Relaxed surfaces of SmRhH3 (Cmcm)

Miller indices refer to the conventional cell with roughly a = 3.9 Å, b = 11.5 Å, c = 4.7 Å. A slab's termination, or an adsorbate's site, needn't be the most stable one. Unless it was free, the lattice is the bulk crystal's, which may come from another functional.

A (010) slab (12 H, 4 Rh and 4 Sm atoms), relaxed in RPBE:
20
Lattice="3.9163 0 0 0 4.8009 0 0 0 25.6092" pbc="T T F"
H 0 0.051 7.668
H 0 2.349 7.668
Sm 1.958 3.601 8.455
Rh 0 1.2 8.902
H 1.958 1.2 8.921
Rh 0 3.601 10.825
H 1.958 3.601 10.809
Sm 1.958 1.2 11.38
H 0 2.409 12.029
H 0 4.792 12.029
H 1.958 0.009 13.58
H 1.958 2.392 13.58
Sm 0 3.601 14.229
H 0 1.2 14.8
Rh 1.958 1.2 14.784
H 0 3.601 16.689
Rh 1.958 3.601 16.707
Sm 0 1.2 17.154
H 1.958 2.452 17.941
H 1.958 4.749 17.941

A (010) slab with H added as an adsorbate (25 H, 8 Rh and 8 Sm atoms), relaxed in RPBE with the first 26 atoms held:
41
Lattice="3.9163 4.8009 0 -3.9163 4.8009 0 0 0 25.6092" pbc="T T F"
H 0 0.051 6.418
H 0 2.349 6.418
H 0 4.852 6.418
H 0 7.15 6.418
Sm -1.958 3.601 7.205
Sm 1.958 3.601 7.205
Rh 0 1.2 7.652
H -1.958 6.001 7.671
Rh 0 6.001 7.652
H 1.958 6.001 7.671
H -1.958 3.601 9.559
Rh 0 3.601 9.575
H 1.958 3.601 9.559
Rh 0 8.402 9.575
Sm -1.958 6.001 10.13
Sm 1.958 6.001 10.13
H 0 2.409 10.779
H 0 4.792 10.779
H 0 7.21 10.779
H 0 9.593 10.779
H -1.958 4.81 12.33
H 1.958 4.81 12.33
H -1.958 7.192 12.33
H 1.958 7.192 12.33
Sm 0 3.601 12.979
Sm 0 8.402 12.979
Rh 1.958 6.06 13.539
H -0.067 1.207 13.592
Rh -1.958 5.939 13.569
H 0.067 6.007 13.592
H 1.958 5.096 14.932
H -1.958 6.569 15.214
H 0.118 3.485 15.54
Rh -1.958 3.555 15.503
H -0.118 8.286 15.54
Rh 1.958 3.46 15.555
Sm -0.041 1.093 16.015
Sm 0.041 5.894 16.015
H 1.958 7.183 16.734
H -1.958 4.705 16.759
H 1.958 4.394 17.003

A (010) slab with H added as an adsorbate (25 H, 8 Rh and 8 Sm atoms), relaxed in RPBE with the first 26 atoms held:
41
Lattice="3.9163 4.8009 0 -3.9163 4.8009 0 0 0 25.6092" pbc="T T F"
H 0 0.051 6.418
H 0 2.349 6.418
H 0 4.852 6.418
H 0 7.15 6.418
Sm -1.958 3.601 7.205
Sm 1.958 3.601 7.205
Rh 0 1.2 7.652
H -1.958 6.001 7.671
Rh 0 6.001 7.652
H 1.958 6.001 7.671
H -1.958 3.601 9.559
Rh 0 3.601 9.575
H 1.958 3.601 9.559
Rh 0 8.402 9.575
Sm -1.958 6.001 10.13
Sm 1.958 6.001 10.13
H 0 2.409 10.779
H 0 4.792 10.779
H 0 7.21 10.779
H 0 9.593 10.779
H -1.958 4.81 12.33
H 1.958 4.81 12.33
H -1.958 7.192 12.33
H 1.958 7.192 12.33
Sm 0 3.601 12.979
Sm 0 8.402 12.979
H 0.112 1.232 13.585
Rh -1.959 6.001 13.568
H -0.113 5.969 13.584
Rh 1.957 6.001 13.57
H -0.689 3.6 15.238
H 0.685 3.601 15.241
Rh -2.264 3.6 15.564
Rh 2.26 3.601 15.564
Sm -0.007 1.355 15.943
Sm 0.003 5.846 15.943
H -0.002 8.401 16.159
H -2.073 4.788 16.763
H 2.07 4.783 16.766
H -1.847 7.214 16.763
H 1.842 7.218 16.765

A (010) slab (24 H, 8 Rh and 8 Sm atoms), relaxed in RPBE with the first 26 atoms held:
40
Lattice="3.9163 4.8009 0 -3.9163 4.8009 0 0 0 25.6092" pbc="T T F"
H 0 0.051 6.418
H 0 2.349 6.418
H 0 4.852 6.418
H 0 7.15 6.418
Sm -1.958 3.601 7.205
Sm 1.958 3.601 7.205
Rh 0 1.2 7.652
H -1.958 6.001 7.671
Rh 0 6.001 7.652
H 1.958 6.001 7.671
H -1.958 3.601 9.559
Rh 0 3.601 9.575
H 1.958 3.601 9.559
Rh 0 8.402 9.575
Sm -1.958 6.001 10.13
Sm 1.958 6.001 10.13
H 0 2.409 10.779
H 0 4.792 10.779
H 0 7.21 10.779
H 0 9.593 10.779
H -1.958 4.81 12.33
H 1.958 4.81 12.33
H -1.958 7.192 12.33
H 1.958 7.192 12.33
Sm 0 3.601 12.979
Sm 0 8.402 12.979
Rh -1.958 5.929 13.543
Rh 1.958 6.067 13.546
H -0.104 1.215 13.595
H 0.104 6.016 13.595
H -1.958 6.684 15.135
H 1.958 5.295 15.153
Rh 1.958 3.591 15.38
Rh -1.958 3.595 15.517
H 0.17 3.594 15.556
H -0.17 8.395 15.556
Sm 0.004 1.194 16.017
Sm -0.004 5.995 16.017
H -1.958 2.423 16.751
H -1.958 4.759 16.757

A (010) slab with OH added as an adsorbate (25 H, 1 O, 8 Rh and 8 Sm atoms), relaxed in RPBE with the first 26 atoms held:
42
Lattice="3.9163 4.8009 0 -3.9163 4.8009 0 0 0 25.6092" pbc="T T F"
H 0 0.051 6.418
H 0 2.349 6.418
H 0 4.852 6.418
H 0 7.15 6.418
Sm -1.958 3.601 7.205
Sm 1.958 3.601 7.205
Rh 0 1.2 7.652
H -1.958 6.001 7.671
Rh 0 6.001 7.652
H 1.958 6.001 7.671
H -1.958 3.601 9.559
Rh 0 3.601 9.575
H 1.958 3.601 9.559
Rh 0 8.402 9.575
Sm -1.958 6.001 10.13
Sm 1.958 6.001 10.13
H 0 2.409 10.779
H 0 4.792 10.779
H 0 7.21 10.779
H 0 9.593 10.779
H -1.958 4.81 12.33
H 1.958 4.81 12.33
H -1.958 7.192 12.33
H 1.958 7.192 12.33
Sm 0 3.601 12.979
Sm 0 8.402 12.979
Rh -1.949 6.001 13.532
Rh 1.948 6.001 13.532
H -0.018 6.001 13.579
H 0.024 1.201 13.66
Rh -1.957 3.6 15.42
H -0.017 3.569 15.417
Rh 1.959 3.6 15.418
H 0.02 8.432 15.417
Sm 0.002 6 15.945
Sm 0.001 1.199 16.355
H -2.034 2.498 16.663
H 2.037 2.497 16.662
H -1.879 4.701 16.665
H 1.881 4.701 16.662
O -0.004 1.21 18.455
H -0.01 1.294 19.414

A (010) slab with OH added as an adsorbate (25 H, 1 O, 8 Rh and 8 Sm atoms), relaxed in RPBE with the first 26 atoms held:
42
Lattice="3.9163 4.8009 0 -3.9163 4.8009 0 0 0 25.6092" pbc="T T F"
H 0 0.051 6.418
H 0 2.349 6.418
H 0 4.852 6.418
H 0 7.15 6.418
Sm -1.958 3.601 7.205
Sm 1.958 3.601 7.205
Rh 0 1.2 7.652
H -1.958 6.001 7.671
Rh 0 6.001 7.652
H 1.958 6.001 7.671
H -1.958 3.601 9.559
Rh 0 3.601 9.575
H 1.958 3.601 9.559
Rh 0 8.402 9.575
Sm -1.958 6.001 10.13
Sm 1.958 6.001 10.13
H 0 2.409 10.779
H 0 4.792 10.779
H 0 7.21 10.779
H 0 9.593 10.779
H -1.958 4.81 12.33
H 1.958 4.81 12.33
H -1.958 7.192 12.33
H 1.958 7.192 12.33
Sm 0 3.601 12.979
Sm 0 8.402 12.979
H -0.03 1.142 13.626
Rh -1.926 5.959 13.57
Rh 1.991 6.043 13.57
H -0.03 6.059 13.626
Rh 1.6 3.601 15.25
H 1.674 5.319 15.211
H -2.243 6.683 15.211
H 0.65 8.402 15.175
Rh -1.636 3.601 15.592
Sm -0.139 0.716 16.146
H 0.065 3.601 16.147
Sm -0.139 6.485 16.146
H -1.778 2.387 16.793
H -1.778 4.814 16.793
O -0.571 8.402 17.56
H 2.459 3.601 17.96

A (010) slab (24 H, 8 Rh and 8 Sm atoms), relaxed in RPBE with the first 26 atoms held:
40
Lattice="3.9163 4.8009 0 -3.9163 4.8009 0 0 0 25.6092" pbc="T T F"
H 0 0.051 6.418
H 0 2.349 6.418
H 0 4.852 6.418
H 0 7.15 6.418
Sm -1.958 3.601 7.205
Sm 1.958 3.601 7.205
Rh 0 1.2 7.652
H -1.958 6.001 7.671
Rh 0 6.001 7.652
H 1.958 6.001 7.671
H -1.958 3.601 9.559
Rh 0 3.601 9.575
H 1.958 3.601 9.559
Rh 0 8.402 9.575
Sm -1.958 6.001 10.13
Sm 1.958 6.001 10.13
H 0 2.409 10.779
H 0 4.792 10.779
H 0 7.21 10.779
H 0 9.593 10.779
H -1.958 4.81 12.33
H 1.958 4.81 12.33
H -1.958 7.192 12.33
H 1.958 7.192 12.33
Sm 0 3.601 12.979
Sm 0 8.402 12.979
H 0.141 1.2 13.548
Rh -1.958 6.001 13.53
H -0.141 6.001 13.546
Rh 1.958 6.001 13.536
H -0.135 3.6 15.428
Rh 1.959 3.596 15.442
H 0.136 8.402 15.428
Rh -1.958 3.604 15.458
Sm -0.006 1.2 15.901
Sm 0.007 6.001 15.899
H 1.959 2.443 16.677
H -1.958 2.454 16.692
H 1.958 4.746 16.676
H -1.957 4.757 16.693

A (010) slab (12 H, 4 Rh and 4 Sm atoms), relaxed in r2SCAN:
20
Lattice="3.8704 0 0 0 4.7421 0 0 0 25.4874" pbc="T T F"
H 0 0.048 7.673
H 0 2.323 7.673
Sm 1.935 3.557 8.447
Rh 0 1.186 8.895
H 1.935 1.186 8.911
Rh 0 3.557 10.793
H 1.935 3.557 10.782
Sm 1.935 1.186 11.343
H 0 2.381 11.987
H 0 4.732 11.987
H 1.935 0.01 13.501
H 1.935 2.361 13.501
Sm 0 3.557 14.145
H 0 1.186 14.705
Rh 1.935 1.186 14.694
H 0 3.557 16.576
Rh 1.935 3.557 16.593
Sm 0 1.186 17.041
H 1.935 2.419 17.814
H 1.935 4.694 17.814

A (010) slab with O added as an adsorbate (24 H, 1 O, 8 Rh and 8 Sm atoms), relaxed in r2SCAN with the first 20 atoms held:
41
Lattice="3.8704 4.7421 0 -3.8704 4.7421 0 0 0 25.4874" pbc="T T F"
H 0 0.048 6.423
H 0 2.323 6.423
H 0 4.791 6.423
H 0 7.065 6.423
Sm -1.935 3.557 7.197
Sm 1.935 3.557 7.197
Rh 0 1.186 7.645
Rh 0 5.928 7.645
H -1.935 5.928 7.661
H 1.935 5.928 7.661
H -1.935 3.557 9.532
Rh 0 3.557 9.543
H 1.935 3.557 9.532
Rh 0 8.299 9.543
Sm -1.935 5.928 10.093
Sm 1.935 5.928 10.093
H 0 2.381 10.737
H 0 4.732 10.737
H 0 7.123 10.737
H 0 9.474 10.737
H -1.935 4.686 12.196
H -1.935 7.081 12.194
H 1.936 4.751 12.269
H 1.935 7.095 12.274
Sm 0.009 3.549 12.921
Sm -0.01 8.289 12.921
Rh -1.938 5.856 13.345
H -0.179 1.161 13.509
H 0.181 5.903 13.512
Rh 1.935 5.916 13.47
H -1.935 6.724 14.797
Rh -1.937 3.624 15.309
H -0.192 3.579 15.329
H 0.189 8.321 15.329
Rh 1.935 3.527 15.417
Sm -0.146 1.173 15.963
Sm 0.144 5.915 15.964
H -1.937 4.799 16.456
H -1.936 2.693 16.637
H 1.936 2.458 16.697
O 1.933 5.022 16.828

A (010) slab with O2H added as an adsorbate (25 H, 2 O, 8 Rh and 8 Sm atoms), relaxed in r2SCAN with the first 20 atoms held:
43
Lattice="3.8704 4.7421 0 -3.8704 4.7421 0 0 0 25.4874" pbc="T T F"
H 0 0.048 6.423
H 0 2.323 6.423
H 0 4.791 6.423
H 0 7.065 6.423
Sm -1.935 3.557 7.197
Sm 1.935 3.557 7.197
Rh 0 1.186 7.645
Rh 0 5.928 7.645
H -1.935 5.928 7.661
H 1.935 5.928 7.661
H -1.935 3.557 9.532
Rh 0 3.557 9.543
H 1.935 3.557 9.532
Rh 0 8.299 9.543
Sm -1.935 5.928 10.093
Sm 1.935 5.928 10.093
H 0 2.381 10.737
H 0 4.732 10.737
H 0 7.123 10.737
H 0 9.474 10.737
H -1.93 2.369 12.23
H 1.93 2.366 12.236
H 1.937 4.736 12.22
H -1.942 4.754 12.245
Sm 0.005 3.593 12.898
Sm -0.004 8.264 12.899
Rh -1.949 5.932 13.438
Rh 1.958 5.923 13.419
H -0.027 1.187 13.465
H 0.037 5.926 13.567
Rh -1.949 3.547 15.273
H -0.026 3.588 15.303
Rh 1.931 3.57 15.323
H 0 8.275 15.305
Sm -0.008 1.196 15.828
Sm -0.057 5.924 16.196
H -1.894 2.444 16.497
H -2.042 4.617 16.497
H 1.845 2.489 16.557
H 1.984 4.678 16.556
O -0.753 5.463 18.24
O 0.167 6.587 18.492
H -0.431 7.264 18.837

A (010) slab with O2H added as an adsorbate (25 H, 2 O, 8 Rh and 8 Sm atoms), relaxed in r2SCAN with the first 20 atoms held:
43
Lattice="3.8704 4.7421 0 -3.8704 4.7421 0 0 0 25.4874" pbc="T T F"
H 0 0.048 6.423
H 0 2.323 6.423
H 0 4.791 6.423
H 0 7.065 6.423
Sm -1.935 3.557 7.197
Sm 1.935 3.557 7.197
Rh 0 1.186 7.645
Rh 0 5.928 7.645
H -1.935 5.928 7.661
H 1.935 5.928 7.661
H -1.935 3.557 9.532
Rh 0 3.557 9.543
H 1.935 3.557 9.532
Rh 0 8.299 9.543
Sm -1.935 5.928 10.093
Sm 1.935 5.928 10.093
H 0 2.381 10.737
H 0 4.732 10.737
H 0 7.123 10.737
H 0 9.474 10.737
H 1.934 7.109 12.233
H -1.938 4.752 12.255
H 1.942 4.769 12.254
H -1.917 7.039 12.278
Sm 0.012 3.525 12.869
Sm 0.011 8.308 12.908
Rh -1.93 5.867 13.473
Rh 1.893 5.948 13.453
H -0.194 1.215 13.609
H 0.121 5.865 13.554
H -0.496 3.484 15.049
Rh 2.211 3.537 15.15
H -1.772 6.576 15.093
Rh -2.155 3.479 15.301
H 0.032 8.037 15.543
Sm 0.111 5.41 16.032
Sm 0.046 1.578 16.168
H 2.302 4.64 16.435
H -2.141 4.648 16.518
H 1.69 7.083 16.519
H 1.943 3.159 17.525
O 0.038 3.433 17.53
O 1.226 2.733 18.061

A (010) slab (24 H, 8 Rh and 8 Sm atoms), relaxed in r2SCAN with the first 20 atoms held:
40
Lattice="3.8704 4.7421 0 -3.8704 4.7421 0 0 0 25.4874" pbc="T T F"
H 0 0.048 6.423
H 0 2.323 6.423
H 0 4.791 6.423
H 0 7.065 6.423
Sm -1.935 3.557 7.197
Sm 1.935 3.557 7.197
Rh 0 1.186 7.645
Rh 0 5.928 7.645
H -1.935 5.928 7.661
H 1.935 5.928 7.661
H -1.935 3.557 9.532
Rh 0 3.557 9.543
H 1.935 3.557 9.532
Rh 0 8.299 9.543
Sm -1.935 5.928 10.093
Sm 1.935 5.928 10.093
H 0 2.381 10.737
H 0 4.732 10.737
H 0 7.123 10.737
H 0 9.474 10.737
H 1.935 4.752 12.246
H 1.935 7.112 12.236
H -1.936 4.748 12.254
H -1.935 7.096 12.26
Sm 0.004 3.557 12.898
Sm -0.005 8.299 12.898
Rh 1.936 5.933 13.431
H -0.14 1.186 13.452
Rh -1.934 5.923 13.453
H 0.139 5.928 13.454
Rh -1.935 3.549 15.348
H -0.138 3.554 15.323
Rh 1.936 3.559 15.331
H 0.137 8.296 15.323
Sm 0.007 1.184 15.782
Sm -0.009 5.925 15.782
H 1.935 4.702 16.55
H -1.936 2.407 16.569
H 1.934 2.424 16.554
H -1.938 4.684 16.567

A (010) slab with N added as an adsorbate (24 H, 1 N, 8 Rh and 8 Sm atoms), relaxed in RPBE with the first 26 atoms held:
41
Lattice="3.9163 4.8009 0 -3.9163 4.8009 0 0 0 25.6092" pbc="T T F"
H 0 0.051 6.418
H 0 2.349 6.418
H 0 4.852 6.418
H 0 7.15 6.418
Sm -1.958 3.601 7.205
Sm 1.958 3.601 7.205
Rh 0 1.2 7.652
H -1.958 6.001 7.671
Rh 0 6.001 7.652
H 1.958 6.001 7.671
H -1.958 3.601 9.559
Rh 0 3.601 9.575
H 1.958 3.601 9.559
Rh 0 8.402 9.575
Sm -1.958 6.001 10.13
Sm 1.958 6.001 10.13
H 0 2.409 10.779
H 0 4.792 10.779
H 0 7.21 10.779
H 0 9.593 10.779
H -1.958 4.81 12.33
H 1.958 4.81 12.33
H -1.958 7.192 12.33
H 1.958 7.192 12.33
Sm 0 3.601 12.979
Sm 0 8.402 12.979
Rh -1.956 6.001 13.493
Rh 1.959 6.001 13.549
H -0.164 1.2 13.58
H 0.166 6.001 13.586
Rh -1.953 3.638 15.35
H 0.002 3.599 15.422
Rh 1.964 3.564 15.35
H 0.002 8.403 15.422
Sm 0.017 1.2 15.99
Sm -0.001 6.001 16.008
H 1.963 2.471 16.62
H -1.953 4.73 16.62
H 1.986 5.116 17.059
H 1.986 6.886 17.059
N 1.923 6.001 17.64

A (010) slab with N added as an adsorbate (24 H, 1 N, 8 Rh and 8 Sm atoms), relaxed in RPBE with the first 26 atoms held:
41
Lattice="3.9163 4.8009 0 -3.9163 4.8009 0 0 0 25.6092" pbc="T T F"
H 0 0.051 6.418
H 0 2.349 6.418
H 0 4.852 6.418
H 0 7.15 6.418
Sm -1.958 3.601 7.205
Sm 1.958 3.601 7.205
Rh 0 1.2 7.652
H -1.958 6.001 7.671
Rh 0 6.001 7.652
H 1.958 6.001 7.671
H -1.958 3.601 9.559
Rh 0 3.601 9.575
H 1.958 3.601 9.559
Rh 0 8.402 9.575
Sm -1.958 6.001 10.13
Sm 1.958 6.001 10.13
H 0 2.409 10.779
H 0 4.792 10.779
H 0 7.21 10.779
H 0 9.593 10.779
H -1.958 4.81 12.33
H 1.958 4.81 12.33
H -1.958 7.192 12.33
H 1.958 7.192 12.33
Sm 0 3.601 12.979
Sm 0 8.402 12.979
Rh -1.958 6.003 13.535
Rh 1.958 5.999 13.518
H -0.085 1.206 13.612
H 0.085 6.007 13.612
Rh -1.958 3.554 15.435
H -0.102 3.612 15.408
Rh 1.958 3.661 15.427
H 0.102 8.413 15.408
Sm 0.119 1.232 16.047
Sm -0.119 6.033 16.047
H -1.958 2.402 16.643
H 1.958 4.854 16.614
H -1.958 4.553 16.733
N -1.958 7.049 17.059
H 1.958 2.759 17.948

A (010) slab (18 H, 6 Rh and 6 Sm atoms), relaxed in r2SCAN:
30
Lattice="3.8704 0 0 0 4.7421 0 0 0 31.2607" pbc="T T F"
H 0 0.047 7.668
H 0 2.324 7.668
Sm 1.935 3.557 8.441
Rh 0 1.186 8.888
H 1.935 1.186 8.906
Rh 0 3.557 10.787
H 1.935 3.557 10.775
Sm 1.935 1.186 11.339
H 0 2.382 11.98
H 0 4.731 11.98
H 1.935 0.012 13.501
H 1.935 2.359 13.501
Sm 0 3.557 14.139
H 0 1.186 14.711
Rh 1.935 1.186 14.688
H 0 3.557 16.55
Rh 1.935 3.557 16.573
Sm 0 1.186 17.121
H 1.935 2.383 17.76
H 1.935 4.73 17.76
H 0 0.011 19.281
H 0 2.36 19.281
Sm 1.935 3.557 19.922
Rh 0 1.186 20.474
H 1.935 1.186 20.485
Rh 0 3.557 22.373
H 1.935 3.557 22.355
Sm 1.935 1.186 22.82
H 0 2.418 23.593
H 0 4.695 23.593

A (111) slab (24 H, 8 Rh and 8 Sm atoms), relaxed in r2SCAN with the first 15 atoms held:
40
Lattice="6.089 0 0 -1.2301 5.9962 0 0 0 27.1149" pbc="T T F"
Sm 3.443 2.893 11.939
Rh 4.58 0.002 12.077
H 1.402 1.545 12.117
H -0.359 3.362 12.545
H 2.227 4.838 12.499
H 3.988 1.13 13.534
H 0.172 5.65 13.581
H 2.227 2.947 13.962
Rh 5.138 4.49 14.002
Sm 0.185 1.599 14.141
Sm 2.213 5.139 14.841
Rh 3.35 2.248 14.98
H 0.172 3.79 15.019
H 2.227 1.088 15.401
H 4.5 5.608 15.447
H 1.527 5.442 7.514
H 5.217 2.608 7.977
H 3.627 4.351 8.014
Sm 1.406 3.153 8.446
Rh 1.616 0.06 8.583
Sm 4.502 0.536 9.02
Rh 4.567 3.637 9.19
H 3.346 2.498 9.559
H 0.676 1.11 9.691
H 4.035 4.706 10.425
H 1.4 3.423 10.686
H 3.469 0.676 11.049
Rh 0.254 2.26 11.128
Sm 0.179 5.357 11.224
H 2.84 3.283 16.268
H 0.263 1.918 16.5
Rh 5.173 0.738 16.835
H 0.893 5.307 16.843
Sm 5.114 3.882 17.074
Sm 2.265 1.438 17.676
Rh 2.112 4.545 17.682
H 0.09 0.075 17.983
H 4.598 1.696 18.075
H 1.044 3.467 18.399
H 3.281 3.773 18.609

A (112) slab (36 H, 12 Rh and 12 Sm atoms), relaxed in r2SCAN:
60
Lattice="6.089 0 0 -2.4602 8.7381 0 0 0 27.0839" pbc="T T F"
H 0.499 7.326 7.329
H 2.477 6.42 8.061
Rh -0.649 8.178 8.209
H 4.013 4.835 8.547
Sm 2.181 8.704 8.517
H 5.08 2.469 8.577
H 1.267 3.251 8.728
H 0.782 0.757 8.86
Sm 0.202 5.474 8.856
Rh 3.387 6.136 9.419
Rh 0.238 2.329 9.687
H 3.477 0.909 10.233
Sm 3.393 3.265 10.237
H 2.136 5.236 10.168
H 2.922 7.504 10.311
H -0.304 3.738 10.544
H 1.426 2.102 10.838
H 0.197 6.396 10.929
Sm -0.985 8.417 10.877
Rh 4.583 0.653 11.439
Rh -0.939 5.425 11.682
H 2.229 4.019 12.115
H 1.023 8.41 12.216
Sm 2.222 6.374 12.269
H 3.926 2.289 12.447
Sm 0.196 2.841 12.764
H 0.169 5.201 12.917
H -1.706 7.211 12.873
H 1.404 0.826 12.959
Rh 3.357 3.696 13.315
Rh -2.188 8.633 13.769
H 2.225 2.765 14.125
H 2.874 5.118 14.211
H 0.999 7.128 14.167
Sm 3.432 0.751 14.32
H -0.297 1.302 14.637
Sm -1.054 5.956 14.814
H 0.146 3.919 14.868
H -1.06 8.31 14.969
Rh 2.108 6.904 15.402
Rh 5.135 2.938 15.645
H 2.203 1.49 16.246
Sm 2.154 3.912 16.207
H 0.972 5.934 16.155
H 1.473 8.591 16.54
Sm 0.236 0.326 16.847
H 4.335 4.825 16.773
H 0.152 2.682 16.851
H -0.968 7.093 16.916
Rh 3.391 1.263 17.397
Rh 3.87 6.193 17.665
H 2.847 2.834 18.224
Sm 0.966 6.855 18.228
H 2.362 0.34 18.356
H 4.638 1.122 18.507
H 3.244 7.494 18.537
Sm -1.012 3.625 18.567
Rh 1.818 4.152 18.875
H -1.308 5.909 19.023
H 0.67 5.003 19.755

A (101) slab (42 H, 14 Rh and 14 Sm atoms), relaxed in r2SCAN:
70
Lattice="6.1211 0 0 0 11.5465 0 0 0 25.9672" pbc="T T F"
H 2.958 9.607 7.505
H 4.431 7.756 7.695
H 4.35 5.509 8.001
Sm 2.198 7.317 8.59
Sm 5.144 9.92 8.589
H 5.246 0.763 8.689
H 2.085 4.892 8.712
Rh 5.269 6.719 8.688
Rh 2.088 10.239 8.791
H 3.206 1.906 9.028
H 0.164 3.691 9.065
H 0.1 7.966 9.246
Sm 4.084 4.145 9.922
Rh 4.118 0.858 9.973
Sm 1.025 1.473 10.002
Rh 1.007 4.783 9.99
H 0.903 10.64 10.039
H 3.862 6.597 10.201
H 5.013 2.133 10.712
H 1.928 3.536 10.694
H 1.856 7.84 10.772
H 4.888 9.343 10.76
H 2.988 0.852 11.237
H 5.989 4.764 11.269
Rh 2.752 6.643 11.514
Sm 5.808 7.194 11.474
Sm 2.76 9.978 11.484
Rh 5.819 10.534 11.504
H 0.64 2.025 12.212
H 3.705 3.609 12.205
H 0.602 9.331 12.234
H 3.672 7.836 12.251
Rh 1.532 0.85 12.984
Sm 4.592 1.453 12.984
Sm 1.532 4.175 12.984
Rh 4.592 4.779 12.984
H 1.532 6.593 12.984
H 4.592 10.585 12.984
H 5.512 7.836 13.717
H 2.462 9.331 13.733
H 2.423 2.025 13.755
H 5.479 3.609 13.762
Rh 0.312 6.643 14.453
Sm 3.377 7.194 14.493
Sm 0.303 9.978 14.483
Rh 3.365 10.534 14.463
H 0.076 0.852 14.73
H 3.195 4.764 14.698
H 1.207 7.84 15.195
H 4.296 9.343 15.207
H 4.171 2.133 15.255
H 1.135 3.536 15.273
H 5.322 6.597 15.766
H 2.16 10.64 15.928
Rh 5.066 0.858 15.995
Sm 2.038 1.473 15.965
Sm 5.1 4.145 16.045
Rh 2.057 4.783 15.977
H 2.963 7.966 16.721
H 5.979 1.906 16.939
H 2.9 3.691 16.903
Rh 0.976 10.239 17.176
H 3.938 0.763 17.278
H 0.978 4.892 17.256
Rh 3.915 6.719 17.279
Sm 0.865 7.317 17.377
Sm 4.04 9.92 17.378
H 4.835 5.509 17.967
H 4.754 7.756 18.272
H 0.106 9.607 18.462

A (001) slab (18 H, 6 Rh and 6 Sm atoms), relaxed in r2SCAN:
30
Lattice="3.8704 0 0 -1.9352 5.7733 0 0 0 29.7061" pbc="T T F"
H 0 5.387 7.909
H 0 1.058 8.848
Rh 1.935 0.901 9.014
Sm 1.935 4.442 9.026
H 1.935 2.242 10.006
H 0 3.677 10.094
Sm 0 1.549 11.253
Rh 0 4.822 11.333
H 1.935 4.881 11.337
H 1.935 2.122 12.483
H 0 3.636 12.493
H 0 0.918 13.643
Rh 1.935 0.936 13.655
Sm 1.935 4.284 13.691
H 1.935 2.127 14.824
H 0 3.646 14.882
Sm 0 1.49 16.015
Rh 0 4.837 16.052
H 1.935 4.855 16.063
H 1.935 2.138 17.213
H 0 3.651 17.223
H 0 0.892 18.369
Rh 1.935 0.951 18.373
Sm 1.935 4.224 18.453
H 1.935 2.096 19.612
H 0 3.532 19.7
Sm 0 1.331 20.68
Rh 0 4.872 20.692
H 1.935 4.715 20.858
H 1.935 0.386 21.797

A (221) slab (42 H, 14 Rh and 14 Sm atoms), relaxed in r2SCAN:
70
Lattice="6.089 0 0 -1.2301 10.1694 0 0 0 27.4092" pbc="T T F"
Sm 2.225 2.163 7.908
H 0.052 4.162 7.94
H 2.517 6.165 8.227
H 4.575 1.551 8.587
H 0.754 10.032 8.568
Rh 1.507 4.887 8.72
Rh -0.261 2.667 8.861
H -0.918 7.613 8.909
H 2.832 3.842 9.175
Sm 4.586 5.329 9.359
Sm 1.386 7.853 9.454
H 3.585 9.179 9.462
Rh 1.521 0.455 10.132
H 2.601 1.733 10.078
H 0.755 5.674 10.29
Rh 4.593 8.248 10.376
H 3.405 7.064 10.455
H 5.18 3.28 10.633
H 1.454 9.643 10.904
Sm 4.651 0.872 10.975
Sm 1.44 3.476 11.208
H 3.485 4.847 11.363
H 0.908 1.074 11.598
H 1.373 7.558 11.737
Rh 0.262 6.312 11.868
H 4.079 8.905 11.863
H 3.508 2.612 12.202
Rh 4.585 3.884 12.173
H 1.391 5.352 12.655
Sm 3.418 6.734 12.789
Sm 0.172 9.285 12.875
H 3.501 0.421 13.024
H 1.419 3.073 13.534
Rh 0.267 1.855 13.571
H -0.378 6.961 13.565
H 4.006 4.533 13.844
Rh 3.362 9.639 13.838
H 2.21 8.42 13.876
H 1.358 0.903 14.385
Sm 3.457 2.209 14.535
Sm 0.211 4.759 14.62
H 2.238 6.142 14.754
Rh 5.133 7.61 15.236
H 0.12 8.881 15.207
H 5.639 2.589 15.546
Rh 3.366 5.182 15.542
H 2.256 3.935 15.672
H 3.951 0.25 15.811
H 0.144 6.646 16.046
Sm 2.189 8.018 16.202
Sm 0.208 0.452 16.434
H 2.174 1.851 16.505
H 4.538 8.214 16.776
Rh 5.124 3.246 17.034
H 0.224 4.43 16.954
H 2.874 5.82 17.119
Rh 3.337 0.869 17.277
H 1.028 9.761 17.332
H 0.043 2.315 17.947
Sm 2.243 3.641 17.956
Sm 5.131 6.165 18.05
H 0.797 7.651 18.234
H 4.547 3.88 18.5
Rh 3.89 8.827 18.549
Rh 2.122 6.606 18.689
H 2.875 1.462 18.841
H -0.946 9.943 18.822
H 1.112 5.328 19.182
H 3.576 7.332 19.469
Sm 1.404 9.33 19.502
